Relaxed structures from a DFT study of a free-standing (100) film of 6 cation layers cut from rutile (P42/mnm) SnO2; 2×1 cell, with 2 NH3 taken up on each face per 30 Å² cell

They can include metastable forms, forms that only their symmetry keeps from distorting, and reference structures, such as a clean host or a free molecule. Many lattices were held, and may come from another functional. Learned potentials proposed many of the starting structures, and made any amorphous part.

A film (12 H, 4 N, 24 O and 12 Sn atoms), relaxed in r2SCAN+rVV10:
52
Lattice="6.4011 0 0 0 4.7479 0 0 0 30.8" pbc="T T F"
H 3.025 1.335 7.022
H 5.787 1.054 7.056
H 0.74 1.925 7.443
N 6.269 1.554 7.797
N 3.128 1.688 7.967
H 3.931 2.332 8.015
H 5.709 2.382 8.075
H 2.348 2.344 8.188
O 1.597 3.925 8.456
O 4.799 3.91 8.454
Sn 3.194 0.009 9.437
Sn 0.003 4.74 9.439
O 4.801 0.988 10.341
O 1.583 0.992 10.351
O 3.192 3.32 10.905
O 6.39 3.323 10.917
Sn 1.589 2.393 11.837
Sn 4.791 2.39 11.834
O 3.191 1.466 12.753
O 6.39 1.47 12.761
O 1.591 3.844 13.288
O 4.789 3.843 13.287
Sn 3.191 0.018 14.212
Sn 6.39 0.018 14.211
O 1.59 0.941 15.134
O 4.79 0.94 15.135
O 3.19 3.315 15.666
O 6.391 3.314 15.665
Sn 1.589 2.392 16.588
Sn 4.791 2.392 16.589
O 3.189 1.471 17.512
O 6.392 1.47 17.512
O 1.589 3.84 18.046
O 4.791 3.844 18.039
Sn 3.191 0.019 18.963
Sn 6.39 0.016 18.966
O 1.588 0.946 19.894
O 4.791 0.949 19.883
O 3.196 3.365 20.448
O 6.381 3.362 20.458
Sn 1.586 2.382 21.363
Sn 4.777 2.366 21.361
O 6.382 1.536 22.346
O 3.183 1.55 22.343
H 2.432 4.718 22.612
H 5.476 0.007 22.72
N 1.653 4.061 22.834
H 0.849 4.705 22.789
N 4.912 3.931 22.999
H 4.04 4.311 23.347
H 5.387 3.433 23.745
H 1.758 3.706 23.778

A film (12 H, 4 N, 24 O and 12 Sn atoms), relaxed in r2SCAN+rVV10:
52
Lattice="6.4011 0 0 0 4.7479 0 0 0 30.7" pbc="T T F"
H 2.629 1.06 7.036
H 6.211 1.307 7.011
H 3.947 1.96 7.483
N 3.078 1.549 7.803
N 6.332 1.665 7.952
H 0.736 2.306 7.983
H 2.494 2.358 8.085
H 5.559 2.326 8.182
O 1.604 3.892 8.446
O 4.804 3.905 8.448
Sn 0 4.738 9.428
Sn 3.209 4.722 9.429
O 1.605 0.97 10.332
O 4.79 0.973 10.342
O 3.195 3.305 10.908
O 6.397 3.302 10.897
Sn 1.595 2.372 11.825
Sn 4.795 2.374 11.827
O 3.194 1.45 12.75
O 6.396 1.447 12.744
O 1.593 3.823 13.28
O 4.796 3.824 13.281
Sn 6.395 0.001 14.203
Sn 3.194 4.747 14.202
O 1.594 0.924 15.122
O 4.794 0.926 15.123
O 3.193 3.298 15.66
O 6.394 3.302 15.662
Sn 1.592 2.372 16.578
Sn 4.794 2.374 16.582
O 3.191 1.448 17.498
O 6.396 1.441 17.493
O 1.597 3.812 18.048
O 4.787 3.817 18.04
Sn 6.398 4.729 18.949
Sn 3.186 0.021 18.964
O 4.816 0.935 19.849
O 1.571 0.948 19.886
O 3.21 3.357 20.433
O 6.373 3.34 20.486
Sn 4.766 2.337 21.323
Sn 1.648 2.399 21.398
O 3.223 1.388 22.234
H 0.171 0.387 22.252
N 0.008 1.392 22.37
H 2.103 4.516 22.723
H 4.175 4.656 22.791
O 1.508 3.767 22.9
N 4.627 3.761 23.062
H 0.067 1.585 23.366
H 5.518 3.935 23.521
H 3.982 3.284 23.689

A film (12 H, 4 N, 24 O and 12 Sn atoms), relaxed in r2SCAN+rVV10:
52
Lattice="6.4011 0 0 0 4.7479 0 0 0 30.6" pbc="T T F"
H 4.015 0.916 7.004
H 2.479 1.567 7.173
H 1.529 3.966 7.327
N 3.37 1.393 7.631
O 0.09 1.399 7.794
H 3.822 2.288 7.903
H 5.895 2.148 7.969
N 1.588 3.771 8.323
H 1.426 2.767 8.44
O 4.774 3.768 8.459
Sn 6.35 0.031 9.296
Sn 3.231 4.717 9.37
O 1.625 0.972 10.207
O 4.788 0.99 10.26
O 0.025 3.329 10.807
O 3.182 3.316 10.844
Sn 1.6 2.36 11.743
Sn 4.812 2.402 11.729
O 3.212 1.448 12.65
O 6.4 1.444 12.643
O 1.602 3.82 13.2
O 4.808 3.827 13.196
Sn 0.006 0.006 14.114
Sn 3.204 0.005 14.11
O 1.605 0.937 15.025
O 4.805 0.934 15.029
O 0.005 3.311 15.575
O 3.205 3.308 15.571
Sn 1.604 2.38 16.486
Sn 4.807 2.379 16.49
O 0.008 1.445 17.4
O 3.203 1.452 17.404
O 1.611 3.817 17.957
O 4.799 3.822 17.95
Sn 3.199 0.028 18.872
Sn 0.011 4.734 18.857
O 4.829 0.942 19.756
O 1.585 0.955 19.793
O 3.223 3.364 20.34
O 6.387 3.346 20.394
Sn 4.78 2.343 21.23
Sn 1.662 2.405 21.305
O 3.237 1.394 22.141
H 0.184 0.393 22.159
N 0.022 1.397 22.277
H 2.116 4.522 22.631
H 4.189 4.662 22.697
O 1.521 3.772 22.807
N 4.641 3.767 22.969
H 0.081 1.591 23.273
H 5.532 3.94 23.428
H 3.996 3.29 23.596
